Relaxed structures from a DFT study of BH3 adsorbed on Mo(110) precovered with 1.7 (CH3)3CN per nm²

They can include metastable forms and reference structures, such as a clean host or a free molecule. Learned potentials proposed many of the starting structures, and made any amorphous part.

A slab (BC12H30Mo100N3), relaxed in rev-vdW-DF2 with the first 50 atoms held:
146
Lattice="13.6343 0 0 -4.5448 12.8545 0 0 0 25" pbc="T T F"
Mo 0 0 6
Mo 2.727 0 6
Mo 5.454 0 6
Mo 8.181 0 6
Mo 10.907 0 6
Mo -0.909 2.571 6
Mo 1.818 2.571 6
Mo 4.545 2.571 6
Mo 7.272 2.571 6
Mo 9.998 2.571 6
Mo -1.818 5.142 6
Mo 0.909 5.142 6
Mo 3.636 5.142 6
Mo 6.363 5.142 6
Mo 9.089 5.142 6
Mo -2.727 7.713 6
Mo 0 7.713 6
Mo 2.727 7.713 6
Mo 5.454 7.713 6
Mo 8.181 7.713 6
Mo -3.636 10.284 6
Mo -0.909 10.284 6
Mo 1.818 10.284 6
Mo 4.545 10.284 6
Mo 7.272 10.284 6
Mo 0.909 1.286 8.226
Mo 3.636 1.286 8.226
Mo 6.363 1.286 8.226
Mo 9.089 1.286 8.226
Mo 11.816 1.286 8.226
Mo 0 3.856 8.226
Mo 2.727 3.856 8.226
Mo 5.454 3.856 8.226
Mo 8.181 3.856 8.226
Mo 10.907 3.856 8.226
Mo -0.909 6.427 8.226
Mo 1.818 6.427 8.226
Mo 4.545 6.427 8.226
Mo 7.272 6.427 8.226
Mo 9.999 6.427 8.226
Mo -1.818 8.998 8.226
Mo 0.909 8.998 8.226
Mo 3.636 8.998 8.226
Mo 6.363 8.998 8.226
Mo 9.089 8.998 8.226
Mo -2.727 11.569 8.226
Mo 0 11.569 8.226
Mo 2.727 11.569 8.226
Mo 5.454 11.569 8.226
Mo 8.181 11.569 8.226
Mo 0.016 0.009 10.421
Mo 1.822 2.552 10.426
Mo 7.276 2.58 10.41
Mo -2.72 7.715 10.436
Mo 5.466 7.703 10.399
Mo -0.926 10.272 10.424
Mo 8.18 0.001 10.467
Mo -0.908 2.571 10.453
Mo 4.55 2.572 10.49
Mo 9.988 2.57 10.465
Mo 0.914 5.134 10.467
Mo 3.629 5.144 10.472
Mo 6.369 5.137 10.479
Mo 9.088 5.148 10.462
Mo -1.82 5.152 10.468
Mo 0.004 7.712 10.453
Mo 2.734 7.712 10.463
Mo 8.189 7.709 10.484
Mo 1.81 10.289 10.468
Mo 4.549 10.279 10.463
Mo 7.267 10.288 10.467
Mo 9.992 10.287 10.476
Mo -1.81 12.844 10.47
Mo 6.373 12.847 10.467
Mo 0.915 12.852 10.47
Mo 0.909 1.276 12.572
Mo 3.561 1.347 12.63
Mo 6.365 1.281 12.642
Mo 9.112 1.27 12.578
Mo 11.838 1.275 12.589
Mo 0.006 3.847 12.584
Mo 5.517 3.781 12.607
Mo 8.197 3.831 12.644
Mo 10.944 3.827 12.583
Mo -0.892 6.422 12.596
Mo 4.538 6.447 12.639
Mo -1.794 9.011 12.575
Mo 0.907 8.998 12.583
Mo 3.624 9 12.568
Mo 6.345 8.986 12.643
Mo 9.164 8.961 12.6
Mo -2.718 11.573 12.596
Mo 0.005 11.568 12.645
Mo 8.179 11.571 12.641
Mo 2.731 3.854 12.652
Mo 1.788 6.447 12.66
Mo 10.025 6.401 12.654
Mo 7.188 6.486 12.656
Mo 2.758 11.549 12.658
Mo 5.429 11.58 12.665
N 3.175 5.475 13.928
N 6.836 10.598 13.93
N 1.367 12.516 13.934
B 8.592 5.482 14.205
H 8.425 4.306 14.644
H 9.654 6.024 14.636
H 7.584 6.21 14.556
H 4.351 1.357 15.318
H 4.88 3.917 15.305
H 8.363 8.83 15.268
C 3.263 5.377 15.416
H 9.145 10.44 15.43
C 6.96 10.494 15.415
C 1.278 12.607 15.422
H 6.896 1.654 15.528
H 2.37 3.382 15.507
H 5.436 5.609 15.507
H 5.843 8.627 15.543
H -0.907 12.577 15.5
H 1.194 4.717 15.648
H 7.731 12.523 15.64
H 7.941 0.216 15.66
H 2.003 7.127 15.749
H 3.744 7.492 15.651
H 4.833 10.092 15.691
H 0.583 10.55 15.655
H 2.353 10.735 15.735
C 4.473 0.371 15.81
C 4.662 4.884 15.805
C 8.295 9.821 15.761
H 5.959 12.398 15.774
C 6.964 0.635 15.947
C 2.207 4.388 15.931
C 3.007 6.763 16.023
C 5.804 9.646 15.963
C 1.396 11.199 16.022
C 6.908 11.899 16.027
H 8.389 9.656 16.846
H 4.407 0.53 16.898
H 4.735 4.718 16.892
H 6.92 0.709 17.045
H 2.258 4.311 17.028
H 3.076 6.72 17.122
H 5.865 9.572 17.06
H 1.341 11.243 17.121
H 6.996 11.844 17.124

A slab (BC12H30Mo100N3), relaxed in rev-vdW-DF2 with the first 50 atoms held:
146
Lattice="13.6343 0 0 -4.5448 12.8545 0 0 0 25" pbc="T T F"
Mo 0 0 6
Mo 2.727 0 6
Mo 5.454 0 6
Mo 8.181 0 6
Mo 10.907 0 6
Mo -0.909 2.571 6
Mo 1.818 2.571 6
Mo 4.545 2.571 6
Mo 7.272 2.571 6
Mo 9.998 2.571 6
Mo -1.818 5.142 6
Mo 0.909 5.142 6
Mo 3.636 5.142 6
Mo 6.363 5.142 6
Mo 9.089 5.142 6
Mo -2.727 7.713 6
Mo 0 7.713 6
Mo 2.727 7.713 6
Mo 5.454 7.713 6
Mo 8.181 7.713 6
Mo -3.636 10.284 6
Mo -0.909 10.284 6
Mo 1.818 10.284 6
Mo 4.545 10.284 6
Mo 7.272 10.284 6
Mo 0.909 1.286 8.226
Mo 3.636 1.286 8.226
Mo 6.363 1.286 8.226
Mo 9.089 1.286 8.226
Mo 11.816 1.286 8.226
Mo 0 3.856 8.226
Mo 2.727 3.856 8.226
Mo 5.454 3.856 8.226
Mo 8.181 3.856 8.226
Mo 10.907 3.856 8.226
Mo -0.909 6.427 8.226
Mo 1.818 6.427 8.226
Mo 4.545 6.427 8.226
Mo 7.272 6.427 8.226
Mo 9.999 6.427 8.226
Mo -1.818 8.998 8.226
Mo 0.909 8.998 8.226
Mo 3.636 8.998 8.226
Mo 6.363 8.998 8.226
Mo 9.089 8.998 8.226
Mo -2.727 11.569 8.226
Mo 0 11.569 8.226
Mo 2.727 11.569 8.226
Mo 5.454 11.569 8.226
Mo 8.181 11.569 8.226
Mo -1.803 5.129 10.401
Mo 6.357 5.13 10.433
Mo 3.639 5.169 10.434
Mo -3.624 10.292 10.436
Mo 1.835 10.291 10.423
Mo 3.638 12.84 10.427
Mo 9.067 12.841 10.433
Mo 2.719 0.001 10.467
Mo 10.896 0.002 10.47
Mo -0.906 2.569 10.477
Mo 1.825 2.567 10.474
Mo 4.541 2.578 10.466
Mo 7.28 2.559 10.469
Mo 9.992 2.568 10.476
Mo 0.911 5.142 10.482
Mo 9.091 5.143 10.477
Mo -2.727 7.712 10.478
Mo -0.001 7.718 10.472
Mo 2.72 7.723 10.469
Mo 5.464 7.707 10.464
Mo 8.172 7.719 10.461
Mo -0.894 10.279 10.469
Mo 4.546 10.282 10.457
Mo 7.282 10.275 10.466
Mo 0.914 12.851 10.454
Mo 11.914 1.247 12.607
Mo 6.364 1.277 12.577
Mo -0.081 3.913 12.622
Mo 5.466 3.851 12.573
Mo 8.141 3.871 12.639
Mo 1.884 6.348 12.621
Mo 4.528 6.408 12.574
Mo 7.278 6.425 12.641
Mo 10.044 6.395 12.555
Mo -1.841 9.021 12.645
Mo 0.914 8.984 12.65
Mo 3.597 9 12.601
Mo 9.099 8.991 12.648
Mo -2.719 11.559 12.574
Mo 0.01 11.567 12.576
Mo 2.738 11.561 12.573
Mo 5.442 11.603 12.604
Mo 8.198 11.591 12.579
Mo 0.928 1.3 12.656
Mo 3.683 1.256 12.653
Mo 9.109 1.284 12.662
Mo 2.717 3.84 12.655
Mo 10.916 3.862 12.663
Mo -0.912 6.41 12.657
Mo 6.289 9.052 12.656
N 2.336 2.206 13.947
N 9.507 2.928 13.932
N -0.476 8.047 13.931
B 7.662 8.078 14.208
H 7.512 6.89 14.625
H 8.737 8.612 14.626
H 6.655 8.794 14.57
C 2.291 2.263 15.438
C 9.516 2.89 15.427
H 0.749 3.802 15.418
H 0.986 6.32 15.4
C -0.412 7.992 15.424
H 8.997 0.769 15.543
H 11.356 1.731 15.519
H 1.77 7.924 15.529
H 1.694 0.172 15.635
H 7.591 1.87 15.579
H 0.122 2.131 15.557
H 4.395 2.807 15.634
H 11.604 3.501 15.583
H 3.289 4.204 15.561
H 7.943 4.395 15.602
H 9.598 5.063 15.62
H -1.567 6.144 15.558
H -2.554 7.629 15.641
H 0.363 10.025 15.612
H 3.457 0.434 15.689
H -1.415 9.914 15.682
C 8.63 1.738 15.921
C 10.95 2.678 15.918
C 0.928 2.81 15.875
C 0.903 7.326 15.852
C 2.484 0.848 16.002
C 3.409 3.18 15.953
C 8.972 4.222 15.96
C -1.6 7.174 15.952
C -0.479 9.419 15.987
H 0.947 7.212 16.947
H 8.633 1.699 17.022
H 10.985 2.631 17.018
H 0.879 2.925 16.97
H 2.45 0.866 17.102
H 3.389 3.225 17.054
H 8.957 4.217 17.062
H -1.576 7.127 17.052
H -0.435 9.399 17.087

A slab (BC12H30Mo100N3), relaxed in rev-vdW-DF2 with the first 50 atoms held:
146
Lattice="13.6343 0 0 -4.5448 12.8545 0 0 0 25" pbc="T T F"
Mo 0 0 6
Mo 2.727 0 6
Mo 5.454 0 6
Mo 8.181 0 6
Mo 10.907 0 6
Mo -0.909 2.571 6
Mo 1.818 2.571 6
Mo 4.545 2.571 6
Mo 7.272 2.571 6
Mo 9.998 2.571 6
Mo -1.818 5.142 6
Mo 0.909 5.142 6
Mo 3.636 5.142 6
Mo 6.363 5.142 6
Mo 9.089 5.142 6
Mo -2.727 7.713 6
Mo 0 7.713 6
Mo 2.727 7.713 6
Mo 5.454 7.713 6
Mo 8.181 7.713 6
Mo -3.636 10.284 6
Mo -0.909 10.284 6
Mo 1.818 10.284 6
Mo 4.545 10.284 6
Mo 7.272 10.284 6
Mo 0.909 1.286 8.226
Mo 3.636 1.286 8.226
Mo 6.363 1.286 8.226
Mo 9.089 1.286 8.226
Mo 11.816 1.286 8.226
Mo 0 3.856 8.226
Mo 2.727 3.856 8.226
Mo 5.454 3.856 8.226
Mo 8.181 3.856 8.226
Mo 10.907 3.856 8.226
Mo -0.909 6.427 8.226
Mo 1.818 6.427 8.226
Mo 4.545 6.427 8.226
Mo 7.272 6.427 8.226
Mo 9.999 6.427 8.226
Mo -1.818 8.998 8.226
Mo 0.909 8.998 8.226
Mo 3.636 8.998 8.226
Mo 6.363 8.998 8.226
Mo 9.089 8.998 8.226
Mo -2.727 11.569 8.226
Mo 0 11.569 8.226
Mo 2.727 11.569 8.226
Mo 5.454 11.569 8.226
Mo 8.181 11.569 8.226
Mo 5.473 0.011 10.427
Mo 7.273 2.56 10.436
Mo 12.725 2.568 10.392
Mo -2.714 7.697 10.413
Mo 2.726 7.732 10.424
Mo 4.543 10.266 10.425
Mo 13.63 0.008 10.462
Mo 1.813 2.573 10.466
Mo 4.548 2.574 10.457
Mo 9.998 2.571 10.482
Mo 0.921 5.141 10.469
Mo 3.632 5.147 10.468
Mo 6.372 5.128 10.469
Mo 9.078 5.142 10.462
Mo 11.817 5.136 10.482
Mo 0.005 7.71 10.486
Mo 5.454 7.709 10.453
Mo 8.195 7.708 10.464
Mo -0.913 10.285 10.475
Mo 1.813 10.295 10.472
Mo 7.263 10.287 10.467
Mo 9.998 10.275 10.471
Mo 3.646 12.844 10.475
Mo -1.807 12.851 10.467
Mo 6.355 12.851 10.468
Mo 0.902 1.279 12.586
Mo 3.638 1.279 12.579
Mo 6.36 1.262 12.576
Mo 9.058 1.293 12.649
Mo 11.832 1.299 12.645
Mo 0 3.818 12.636
Mo 8.201 3.844 12.648
Mo 10.981 3.829 12.572
Mo 5.441 3.851 12.583
Mo 4.537 6.428 12.583
Mo 10.015 6.436 12.639
Mo -0.959 6.486 12.623
Mo 0.995 8.928 12.621
Mo -1.802 8.99 12.648
Mo 3.651 8.998 12.572
Mo 6.343 9.032 12.607
Mo 9.084 9 12.571
Mo 8.252 11.537 12.611
Mo 2.703 11.565 12.581
Mo 2.755 3.831 12.659
Mo 1.815 6.423 12.655
Mo 7.212 6.479 12.655
Mo -2.756 11.579 12.659
Mo -0.007 11.565 12.654
Mo 5.474 11.559 12.651
N 10.451 0.334 13.928
N 1.352 4.796 13.925
N -1.379 10.623 13.938
B 8.603 5.499 14.204
H 8.44 4.309 14.619
H 9.671 6.025 14.635
H 7.593 6.213 14.564
H -0.263 6.441 15.32
C 10.543 0.285 15.42
C 1.247 4.871 15.415
H 0.341 9.12 15.376
C -1.319 10.535 15.428
H 7.131 11.272 15.442
H 8.146 12.748 15.425
H -0.938 4.787 15.465
H 2.269 6.799 15.547
H -2.156 8.515 15.496
H 0.844 10.829 15.55
H 11.603 2.188 15.563
H 0.612 2.792 15.615
H -3.372 9.816 15.624
H 4.596 11.475 15.604
H 8.378 0.231 15.69
H 9.828 2.332 15.68
H 2.374 3.028 15.731
H 3.351 5.388 15.684
H -2.632 12.254 15.713
H -0.897 12.662 15.682
C -0.122 5.449 15.796
C 7.219 12.302 15.828
C -2.355 9.514 15.922
C 0.086 10.088 15.851
C 10.693 1.712 15.967
C 1.398 3.461 16.004
C 2.36 5.779 15.96
C -1.63 11.915 16.025
C 4.721 12.503 15.985
H -0.204 5.588 16.886
H 0.144 9.953 16.943
H 7.311 12.25 16.925
H -2.321 9.432 17.02
H 10.765 1.697 17.066
H 1.322 3.494 17.102
H 2.3 5.843 17.057
H -1.602 11.87 17.125
H 4.766 12.464 17.085

A slab (BC12H30Mo100N3), relaxed in rev-vdW-DF2 with the first 50 atoms held:
146
Lattice="13.6343 0 0 -4.5448 12.8545 0 0 0 25" pbc="T T F"
Mo 0 0 6
Mo 2.727 0 6
Mo 5.454 0 6
Mo 8.181 0 6
Mo 10.907 0 6
Mo -0.909 2.571 6
Mo 1.818 2.571 6
Mo 4.545 2.571 6
Mo 7.272 2.571 6
Mo 9.998 2.571 6
Mo -1.818 5.142 6
Mo 0.909 5.142 6
Mo 3.636 5.142 6
Mo 6.363 5.142 6
Mo 9.089 5.142 6
Mo -2.727 7.713 6
Mo 0 7.713 6
Mo 2.727 7.713 6
Mo 5.454 7.713 6
Mo 8.181 7.713 6
Mo -3.636 10.284 6
Mo -0.909 10.284 6
Mo 1.818 10.284 6
Mo 4.545 10.284 6
Mo 7.272 10.284 6
Mo 0.909 1.286 8.226
Mo 3.636 1.286 8.226
Mo 6.363 1.286 8.226
Mo 9.089 1.286 8.226
Mo 11.816 1.286 8.226
Mo 0 3.856 8.226
Mo 2.727 3.856 8.226
Mo 5.454 3.856 8.226
Mo 8.181 3.856 8.226
Mo 10.907 3.856 8.226
Mo -0.909 6.427 8.226
Mo 1.818 6.427 8.226
Mo 4.545 6.427 8.226
Mo 7.272 6.427 8.226
Mo 9.999 6.427 8.226
Mo -1.818 8.998 8.226
Mo 0.909 8.998 8.226
Mo 3.636 8.998 8.226
Mo 6.363 8.998 8.226
Mo 9.089 8.998 8.226
Mo -2.727 11.569 8.226
Mo 0 11.569 8.226
Mo 2.727 11.569 8.226
Mo 5.454 11.569 8.226
Mo 8.181 11.569 8.226
Mo -1.805 5.129 10.404
Mo 6.361 5.141 10.447
Mo 3.634 5.162 10.431
Mo 5.455 7.701 10.438
Mo 1.835 10.294 10.422
Mo 3.639 12.839 10.427
Mo 0.913 12.853 10.445
Mo 9.083 12.851 10.408
Mo 1.826 2.566 10.477
Mo 4.54 2.578 10.466
Mo 7.274 2.564 10.463
Mo 9.986 2.568 10.474
Mo 12.726 2.564 10.486
Mo 0.912 5.141 10.486
Mo 9.1 5.14 10.465
Mo -2.721 7.705 10.466
Mo -0.002 7.719 10.472
Mo 2.725 7.725 10.476
Mo 8.171 7.716 10.466
Mo -0.896 10.278 10.465
Mo 4.559 10.271 10.472
Mo 7.263 10.284 10.463
Mo 9.991 10.293 10.461
Mo -1.822 12.853 10.466
Mo 6.37 12.851 10.48
Mo 0.929 1.287 12.649
Mo 3.685 1.255 12.646
Mo 6.358 1.283 12.578
Mo 9.091 1.302 12.649
Mo 11.911 1.258 12.593
Mo -0.081 3.92 12.624
Mo 5.459 3.851 12.578
Mo 1.892 6.348 12.624
Mo 4.552 6.407 12.58
Mo 7.267 6.421 12.592
Mo 9.999 6.422 12.574
Mo 0.904 8.98 12.645
Mo 3.607 8.994 12.578
Mo 9.14 8.973 12.584
Mo -2.707 11.561 12.577
Mo 0.008 11.561 12.581
Mo 2.714 11.563 12.573
Mo 8.215 11.567 12.65
Mo 2.718 3.848 12.664
Mo 8.141 3.885 12.65
Mo 10.91 3.87 12.658
Mo -0.914 6.405 12.652
Mo -1.845 9.005 12.662
Mo 6.395 8.982 12.651
Mo 5.382 11.633 12.655
N 2.332 2.205 13.938
N 9.505 2.927 13.933
N -0.465 8.04 13.935
B 6.783 10.645 14.203
H 6.623 9.46 14.627
H 7.842 11.184 14.641
H 5.769 11.361 14.558
H 1.172 6.43 15.346
H 11.21 1.45 15.413
C 2.298 2.255 15.431
C 9.541 2.851 15.424
H 0.638 3.668 15.442
C -0.377 7.962 15.425
H 8.729 0.822 15.511
H 3.138 4.27 15.546
H -1.344 6.01 15.539
H 1.805 8.098 15.507
H 1.87 0.123 15.637
H 0.147 1.951 15.564
H 7.494 2.111 15.596
H 4.354 2.966 15.617
H 11.691 3.169 15.552
H 0.207 10.055 15.644
H 3.608 0.522 15.652
H 8.204 4.556 15.688
H 9.933 4.985 15.655
H -2.47 7.39 15.663
H -1.552 9.776 15.727
C 1 7.415 15.823
C 8.509 1.825 15.916
C 10.944 2.424 15.867
C 0.9 2.688 15.885
C 3.342 3.259 15.939
C 2.612 0.859 15.987
C 9.209 4.233 16.005
C -1.472 7.025 15.953
C -0.57 9.366 16.015
H 1.068 7.276 16.914
H 8.527 1.763 17.015
H 10.996 2.313 16.962
H 0.853 2.784 16.981
H 3.323 3.307 17.039
H 2.602 0.875 17.088
H 9.235 4.203 17.105
H -1.426 6.959 17.052
H -0.514 9.331 17.114
